Relaxed structures: Pm-3m LaZn(110) on Cmcm NiB(111)

4 cells of LaZn(110) on 5 of NiB(111), with [1-1-1] along [3-1-2]; the film is strained by +1.6% and −1.9% in the plane and −0.1% along its normal. The learned potential PET-MAD placed the film on the substrate, for up to three pairs of terminations. DFT then relaxed up to 6 Å on each side of the interface, with the rest of the substrate held and the rest of the film rigid, and the same atoms of each slab alone.

The interface (60 B, 20 La, 60 Ni and 20 Zn atoms), relaxed in r2SCAN+rVV10:
160
Lattice="5.0064 4.0068 0 -9.6409 8.0137 0 0 0 38.4" pbc="T T F"
B 0.738 1.621 7.577
B -6.048 5.628 7.577
B -2.117 5.628 7.577
B 1.814 5.628 7.577
B -4.972 9.634 7.577
Ni -3.121 3.685 7.755
Ni 0.81 3.685 7.755
Ni -5.976 7.692 7.755
Ni -2.045 7.692 7.755
Ni -4.901 11.699 7.755
B -5.073 4.255 8.023
B -1.143 4.255 8.023
B 2.788 4.255 8.023
B -7.928 8.262 8.023
B -3.998 8.262 8.023
Ni -1.166 2.09 8.062
Ni -4.021 6.097 8.062
Ni -0.091 6.097 8.062
Ni -6.877 10.104 8.062
Ni -2.946 10.104 8.062
B -2.059 3.424 9.458
B 1.872 3.424 9.458
B -8.844 7.431 9.458
B -4.914 7.431 9.458
B -0.983 7.431 9.458
Ni 0.803 1.531 9.696
Ni -5.983 5.538 9.696
Ni -2.052 5.538 9.696
Ni 1.878 5.538 9.696
Ni -4.908 9.545 9.696
Ni -4.032 3.932 10.095
Ni -0.102 3.932 10.095
Ni 3.829 3.932 10.095
Ni -6.887 7.939 10.095
Ni -2.957 7.939 10.095
B -1.138 2.07 10.205
B -3.994 6.077 10.205
B -0.063 6.077 10.205
B -6.849 10.083 10.205
B -2.918 10.083 10.205
B -4.927 5.232 11.494
B -0.997 5.232 11.494
B 2.934 5.232 11.494
B -7.782 9.238 11.494
B -3.852 9.238 11.494
Ni -2.062 3.361 11.629
Ni 1.869 3.361 11.629
Ni -8.848 7.368 11.629
Ni -4.917 7.368 11.629
Ni -0.986 7.368 11.629
Ni -0.079 1.735 12.054
Ni -6.865 5.742 12.054
Ni -2.934 5.742 12.054
Ni 0.997 5.742 12.054
Ni -5.789 9.749 12.054
B -4.006 3.881 12.21
B -0.075 3.882 12.21
B 3.856 3.882 12.21
B -6.861 7.888 12.21
B -2.93 7.888 12.21
B -1.001 3.038 13.48
B 2.93 3.038 13.48
B -7.787 7.044 13.48
B -3.856 7.044 13.48
B 0.075 7.044 13.48
Ni -4.927 5.184 13.637
Ni -0.997 5.184 13.637
Ni 2.934 5.184 13.637
Ni -7.782 9.191 13.637
Ni -3.852 9.191 13.637
Ni -2.938 3.548 14.05
Ni 0.994 3.551 14.043
Ni -4.718 11.572 14.039
Ni -5.792 7.561 14.053
Ni -1.865 7.566 14.068
B -0.068 1.697 14.21
B -2.933 5.702 14.196
B 1.01 5.706 14.203
B -5.778 9.71 14.21
B -1.855 9.704 14.212
B 0.081 4.848 15.442
B -1.004 0.856 15.471
B -3.858 4.84 15.455
B -6.702 8.868 15.487
B -2.784 8.863 15.513
Ni -0.989 2.986 15.623
Ni 2.932 2.992 15.619
Ni -7.768 7.005 15.591
Ni -3.849 6.996 15.623
Ni 0.088 6.999 15.619
Ni -1.86 5.39 16.001
Ni 2.077 5.388 16.045
Ni 0.997 1.374 16.059
Ni -5.818 5.373 16.052
Ni -4.701 9.383 16.073
B -2.954 3.492 16.245
B 0.985 3.497 16.218
B -5.793 7.522 16.235
B -4.734 11.529 16.197
B -1.884 7.528 16.279
Ni -3.857 4.842 17.532
Ni 0.111 4.851 17.517
B -5.637 10.713 17.549
Ni -0.975 0.875 17.614
B -6.677 6.686 17.567
B -2.77 6.694 17.636
Ni -6.683 8.876 17.629
B 0.098 2.683 17.659
B 1.206 6.682 17.699
Ni -2.728 8.852 17.738
Ni -8.639 7.238 17.894
Ni 2.045 3.246 18
Ni -1.822 3.322 17.985
Ni -0.749 7.224 17.991
Ni -4.697 7.28 17.998
B -1.772 5.337 18.108
B 1.032 1.266 18.273
B 2.18 5.338 18.321
B -5.718 5.375 18.327
B -4.715 9.403 18.28
Zn -3.981 8.598 20.15
La 3.954 3.45 20.248
Zn -1.398 8.126 20.162
Zn 1.003 2.044 20.328
Zn -1.847 2.457 20.262
La 0.214 5.094 20.29
La -3.486 5.441 20.274
La -6.903 7.254 20.261
Zn 2.096 4.197 22.944
La -0.436 2.263 23.02
Zn -5.183 6.248 23.009
La -2.712 8.302 22.959
La -6.381 9.225 23.043
Zn -1.626 5.257 23.1
La 0.936 7.201 23.064
Zn -3.896 11.285 23.064
Zn 1.421 1.765 25.649
Zn -2.241 2.767 25.649
La 3.924 3.768 25.649
La 0.262 4.77 25.649
La -3.399 5.772 25.649
La -7.061 6.773 25.649
Zn -0.896 7.775 25.649
Zn -4.558 8.777 25.649
La -0.406 2.269 28.183
La 0.939 7.277 28.183
La -2.723 8.279 28.183
La -6.385 9.281 28.183
Zn 2.101 4.279 28.407
Zn -1.561 5.28 28.407
Zn -5.223 6.282 28.407
Zn -3.878 11.291 28.407
Zn 1.422 1.753 30.706
Zn -2.24 2.754 30.706
Zn -0.895 7.763 30.706
Zn -4.557 8.764 30.706
La 3.92 3.759 30.897
La 0.258 4.76 30.897
La -3.404 5.762 30.897
La -7.065 6.764 30.897

The strained slab of Pm-3m LaZn(110) alone (20 La and 20 Zn atoms), relaxed in r2SCAN+rVV10:
40
Lattice="5.0064 4.0068 0 -9.6409 8.0137 0 0 0 24" pbc="T T F"
La 3.921 3.698 6.729
La 0.259 4.686 6.729
La -3.403 5.701 6.728
La -7.066 6.689 6.73
Zn 1.43 1.682 7.011
Zn -2.256 2.693 7.011
Zn -0.888 7.692 7.011
Zn -4.575 8.703 7.011
Zn 2.093 4.2 9.199
Zn -1.569 5.203 9.195
Zn -5.232 6.204 9.199
Zn -3.888 11.212 9.196
La -0.412 2.196 9.479
La 0.933 7.204 9.486
La -2.729 8.205 9.479
La -6.392 9.207 9.486
Zn 1.417 1.687 12.004
Zn -2.245 2.689 12.004
La 3.92 3.69 12.004
La 0.259 4.692 12.004
La -3.403 5.694 12.004
La -7.065 6.696 12.004
Zn -0.9 7.697 12.004
Zn -4.562 8.699 12.004
La -0.41 2.191 14.539
La 0.935 7.2 14.539
La -2.727 8.201 14.539
La -6.389 9.203 14.539
Zn 2.097 4.201 14.763
Zn -1.565 5.202 14.763
Zn -5.226 6.204 14.763
Zn -3.882 11.213 14.763
Zn 1.418 1.675 17.062
Zn -2.244 2.676 17.062
Zn -0.899 7.685 17.062
Zn -4.561 8.687 17.062
La 3.916 3.681 17.252
La 0.254 4.683 17.252
La -3.407 5.684 17.252
La -7.069 6.686 17.252
